Relaxed structures: P63mc InN(10-10) on C2/c SrSiO3(11-1)

4 cells of InN(10-10) on 1 of SrSiO3(11-1), with [1-210] along [1-10]; the film is strained by +0.3% and −4.4% in the plane and +1.9% along its normal. The learned potential PET-MAD placed the film on the substrate, for up to three pairs of terminations. DFT then relaxed up to 6 Å on each side of the interface, with the rest of the substrate held and the rest of the film rigid, and the same atoms of each slab alone.

The interface (64 In, 64 N, 72 O, 24 Si and 24 Sr atoms), relaxed in r2SCAN+rVV10:
248
Lattice="7.1017 0 0 -0.0818 10.9422 0 0 0 61.44" pbc="T T F"
O 2.866 5.192 6.854
Si 3.394 6.341 7.783
O 3.139 7.919 7.755
O 5.063 6.262 8.022
Sr 1.751 3.675 8.329
Sr 5.389 8.805 8.382
O 0.516 9.973 8.62
O 6.81 4.489 8.99
Si 6.014 5.825 9.286
O 2.726 5.9 9.305
O 0.778 1.711 9.519
Si 0.359 0.181 9.673
O 6.703 7.186 9.787
O 5.786 0.215 9.907
Sr 1.844 8.245 9.972
Sr 5.508 2.799 10.304
O 5.002 5.372 10.542
O 3.049 3.68 10.622
O 4.089 9.213 10.563
Si 3.348 5.262 10.689
Si 4.751 10.546 11.141
O 0.933 10.626 11.136
O 4.061 0.874 11.703
O 2.963 6.241 11.872
Sr 1.945 1.974 12.055
Sr 5.394 7.397 12.182
O 6.55 2.956 12.407
O 5.778 10.067 12.36
O 0.718 8.472 12.645
Si 0.339 10.011 12.574
O 6.49 5.61 13.433
Si 6.874 4.065 13.504
O 0.755 0.148 13.709
O 1.429 4.017 13.724
Sr 1.819 6.657 13.93
Sr 5.349 1.146 14.028
O 4.256 7.715 14.319
O 3.203 2.249 14.44
O 6.235 3.499 14.939
Si 2.445 3.549 14.966
Si 3.869 8.786 15.431
O 4.216 10.338 15.372
O 3.139 4.88 15.506
O 2.214 8.689 15.624
Sr 1.861 0.386 15.902
Sr 5.371 5.857 15.902
O 1.425 3.025 16.18
O 0.5 6.833 16.298
O 6.525 1.375 16.431
Si 6.872 2.928 16.373
Si 1.194 8.165 16.838
O 4.506 8.214 16.865
O 0.436 9.464 17.364
O 6.485 3.998 17.485
Sr 5.392 10.568 17.776
Sr 1.82 5.056 17.874
O 2.966 0.623 18.095
O 2.211 7.697 18.08
Si 3.867 7.649 18.3
O 4.251 6.104 18.371
O 2.921 3.267 19.13
Si 3.306 1.722 19.201
O 4.962 1.674 19.422
O 4.207 8.748 19.406
Sr 5.352 4.315 19.628
Sr 1.699 9.745 19.726
O 0.688 5.372 20.016
O 6.655 10.849 20.138
O 2.666 1.157 20.637
Si 5.978 1.206 20.663
Si 0.301 6.443 21.129
O 0.648 7.995 21.07
O 6.672 2.537 21.204
O 5.747 6.346 21.322
Sr 1.802 3.514 21.6
Sr 5.312 8.985 21.6
O 4.958 0.682 21.877
O 4.033 4.491 21.995
Si 3.303 0.585 22.07
O 2.874 9.975 22.129
Si 4.727 5.822 22.536
O 0.937 5.872 22.562
O 3.969 7.122 23.061
O 2.916 1.656 23.183
Sr 1.823 8.225 23.473
Sr 5.353 2.713 23.572
O 5.744 5.354 23.777
O 6.417 9.223 23.793
Si 0.298 5.306 23.998
O 0.682 3.761 24.069
O 6.468 0.895 24.829
Si 6.769 10.294 24.941
O 0.635 6.415 25.094
O 1.306 10.201 25.117
Sr 1.81 1.951 25.303
Sr 5.239 7.429 25.41
O 4.133 3.192 25.494
O 3.068 8.453 25.861
Si 2.378 9.811 26.338
O 6.215 9.83 26.493
O 3.228 0.216 26.617
Si 3.792 4.197 26.668
O 4.078 5.766 26.752
O 2.151 4.035 26.913
Sr 5.349 1.224 27.132
Sr 1.691 6.614 27.212
O 6.531 7.596 27.748
O 1.43 9.384 27.665
O 0.539 2.15 27.799
Si 6.89 9.143 27.884
O 4.55 3.551 27.973
Si 1.187 3.565 28.197
O 0.339 4.846 28.565
O 4.047 1.287 29.177
Sr 5.445 5.914 29.189
Si 3.923 2.845 29.329
O 6.566 9.865 29.286
O 2.301 3.266 29.407
Sr 1.597 0.683 29.573
O 4.63 3.781 30.431
N 6.318 6.933 31.43
In 6.37 9.067 31.429
N 2.886 6.82 31.514
N 6.524 1.363 31.619
N 2.801 1.489 31.787
In 6.297 3.423 31.886
In 2.853 8.858 31.89
In 2.91 3.583 32.01
In 0.997 6.37 32.489
In 4.658 0.858 32.56
N 1.02 9.655 32.577
N 4.658 9.652 32.611
N 1.009 4.242 32.693
In 4.664 6.379 32.7
In 1.085 0.883 32.844
N 4.67 4.271 33.001
N 4.658 1.403 34.747
N 1.048 6.904 34.664
In 1.021 9.043 34.725
In 1.058 3.668 34.803
N 4.611 7.005 34.772
In 4.618 9.137 34.755
N 1.093 1.515 34.876
In 4.629 3.554 34.954
In 2.884 0.869 35.831
In 6.417 0.878 35.844
In 2.828 6.392 35.792
In 6.385 6.386 35.805
N 2.797 9.655 35.788
N 6.393 9.671 35.815
N 2.824 4.241 35.862
N 6.417 4.242 35.88
N 2.874 1.471 37.897
N 6.425 1.471 37.897
In 2.853 3.621 37.899
In 6.404 3.621 37.899
N 2.833 6.942 37.897
N 6.384 6.942 37.897
In 2.812 9.092 37.899
In 6.363 9.092 37.899
In 1.099 0.886 38.954
In 4.65 0.886 38.954
N 1.077 4.207 38.956
N 4.628 4.207 38.956
In 1.058 6.357 38.954
In 4.609 6.357 38.954
N 1.036 9.678 38.956
N 4.587 9.678 38.956
N 1.099 1.471 41.023
N 4.649 1.471 41.023
In 1.078 3.621 41.025
In 4.629 3.621 41.025
N 1.058 6.942 41.023
N 4.609 6.942 41.023
In 1.037 9.092 41.025
In 4.588 9.092 41.025
In 2.874 0.886 42.08
In 6.425 0.886 42.08
N 2.853 4.207 42.082
N 6.404 4.207 42.082
In 2.834 6.357 42.08
In 6.384 6.357 42.08
N 2.812 9.678 42.082
N 6.363 9.678 42.082
N 2.874 1.471 44.148
N 6.425 1.471 44.148
N 2.833 6.942 44.148
N 6.384 6.942 44.148
In 2.853 3.621 44.15
In 6.404 3.621 44.15
In 2.812 9.092 44.15
In 6.363 9.092 44.15
In 1.099 0.886 45.206
In 4.65 0.886 45.206
N 1.077 4.207 45.207
N 4.628 4.207 45.207
In 1.058 6.357 45.206
In 4.609 6.357 45.206
N 1.036 9.678 45.207
N 4.587 9.678 45.207
N 1.099 1.471 47.274
N 4.649 1.471 47.274
In 1.078 3.621 47.276
In 4.629 3.621 47.276
N 1.058 6.942 47.274
N 4.609 6.942 47.274
In 1.037 9.092 47.276
In 4.588 9.092 47.276
In 2.874 0.886 48.331
In 6.425 0.886 48.331
N 2.853 4.207 48.333
N 6.404 4.207 48.333
In 2.834 6.357 48.331
In 6.384 6.357 48.331
N 2.812 9.678 48.333
N 6.363 9.678 48.333
N 2.872 1.482 50.396
N 6.423 1.482 50.396
In 2.85 3.633 50.409
In 6.401 3.633 50.409
N 2.831 6.953 50.396
N 6.382 6.953 50.396
In 2.809 9.104 50.409
In 6.36 9.104 50.409
In 1.097 0.869 51.4
In 4.648 0.869 51.4
In 1.056 6.34 51.4
In 4.607 6.34 51.4
N 1.074 4.2 51.463
N 4.625 4.2 51.463
N 1.033 9.671 51.463
N 4.584 9.671 51.463
N 1.096 1.497 53.504
N 4.647 1.497 53.504
N 1.056 6.968 53.504
N 4.606 6.968 53.504
In 1.071 3.63 53.592
In 4.622 3.63 53.592
In 1.03 9.102 53.592
In 4.581 9.102 53.592
In 2.873 0.717 54.315
In 6.423 0.717 54.315
In 2.832 6.189 54.315
In 6.382 6.189 54.315
N 2.846 4.169 54.595
N 6.397 4.169 54.595
N 2.805 9.64 54.595
N 6.356 9.64 54.595

The strained slab of P63mc InN(10-10) alone (64 In and 64 N atoms), relaxed in r2SCAN+rVV10:
128
Lattice="7.1017 0 0 -0.0818 10.9422 0 0 0 36" pbc="T T F"
N 2.874 1.423 6.52
N 6.425 1.423 6.52
N 2.833 6.894 6.52
N 6.384 6.894 6.52
In 2.857 3.455 6.772
In 6.407 3.455 6.772
In 2.816 8.926 6.772
In 6.366 8.926 6.772
In 1.099 0.89 7.521
In 4.65 0.89 7.521
In 1.058 6.361 7.521
In 4.609 6.361 7.521
N 1.081 4.226 7.612
N 4.632 4.226 7.612
N 1.04 9.697 7.612
N 4.591 9.697 7.612
N 1.099 1.459 9.655
N 4.65 1.459 9.655
In 1.08 3.6 9.706
In 4.631 3.6 9.706
N 1.059 6.93 9.655
N 4.609 6.93 9.655
In 1.039 9.071 9.706
In 4.59 9.071 9.706
In 2.876 0.892 10.704
In 6.426 0.892 10.704
N 2.855 4.211 10.722
N 6.406 4.211 10.722
In 2.835 6.363 10.704
In 6.385 6.363 10.704
N 2.814 9.682 10.722
N 6.365 9.682 10.722
N 2.876 1.468 12.784
N 6.427 1.468 12.784
In 2.855 3.618 12.785
In 6.406 3.618 12.785
N 2.835 6.939 12.784
N 6.386 6.939 12.784
In 2.814 9.089 12.785
In 6.365 9.089 12.785
In 1.101 0.882 13.841
In 4.652 0.882 13.841
N 1.08 4.203 13.843
N 4.63 4.203 13.843
In 1.06 6.353 13.841
In 4.611 6.353 13.841
N 1.039 9.674 13.843
N 4.59 9.674 13.843
N 1.101 1.468 15.909
N 4.652 1.468 15.909
In 1.08 3.618 15.911
In 4.631 3.618 15.911
N 1.06 6.939 15.909
N 4.611 6.939 15.909
In 1.039 9.089 15.911
In 4.59 9.089 15.911
In 2.877 0.882 16.966
In 6.428 0.882 16.966
N 2.855 4.203 16.968
N 6.406 4.203 16.968
In 2.836 6.353 16.966
In 6.387 6.353 16.966
N 2.814 9.674 16.968
N 6.365 9.674 16.968
N 2.876 1.468 19.035
N 6.427 1.468 19.035
In 2.855 3.618 19.037
In 6.406 3.618 19.037
N 2.835 6.939 19.035
N 6.386 6.939 19.035
In 2.814 9.089 19.037
In 6.365 9.089 19.037
In 1.101 0.882 20.092
In 4.652 0.882 20.092
N 1.08 4.203 20.094
N 4.63 4.203 20.094
In 1.06 6.353 20.092
In 4.611 6.353 20.092
N 1.039 9.674 20.094
N 4.59 9.674 20.094
N 1.101 1.468 22.16
N 4.652 1.468 22.16
In 1.08 3.618 22.162
In 4.631 3.618 22.162
N 1.06 6.939 22.16
N 4.611 6.939 22.16
In 1.039 9.089 22.162
In 4.59 9.089 22.162
In 2.877 0.882 23.218
In 6.428 0.882 23.218
N 2.855 4.203 23.219
N 6.406 4.203 23.219
In 2.836 6.353 23.218
In 6.387 6.353 23.218
N 2.814 9.674 23.219
N 6.365 9.674 23.219
N 2.874 1.478 25.283
N 6.425 1.478 25.283
In 2.852 3.629 25.296
In 6.403 3.629 25.296
N 2.833 6.95 25.283
N 6.384 6.95 25.283
In 2.812 9.101 25.296
In 6.362 9.101 25.296
In 1.099 0.866 26.286
In 4.65 0.866 26.286
N 1.076 4.197 26.349
N 4.627 4.197 26.349
In 1.058 6.337 26.286
In 4.609 6.337 26.286
N 1.035 9.668 26.349
N 4.586 9.668 26.349
N 1.099 1.493 28.391
N 4.649 1.493 28.391
N 1.058 6.964 28.391
N 4.609 6.964 28.391
In 1.073 3.627 28.478
In 4.624 3.627 28.478
In 1.032 9.098 28.478
In 4.583 9.098 28.478
In 2.875 0.714 29.201
In 6.426 0.714 29.201
In 2.834 6.185 29.201
In 6.385 6.185 29.201
N 2.849 4.165 29.482
N 6.399 4.165 29.482
N 2.808 9.636 29.482
N 6.359 9.636 29.482
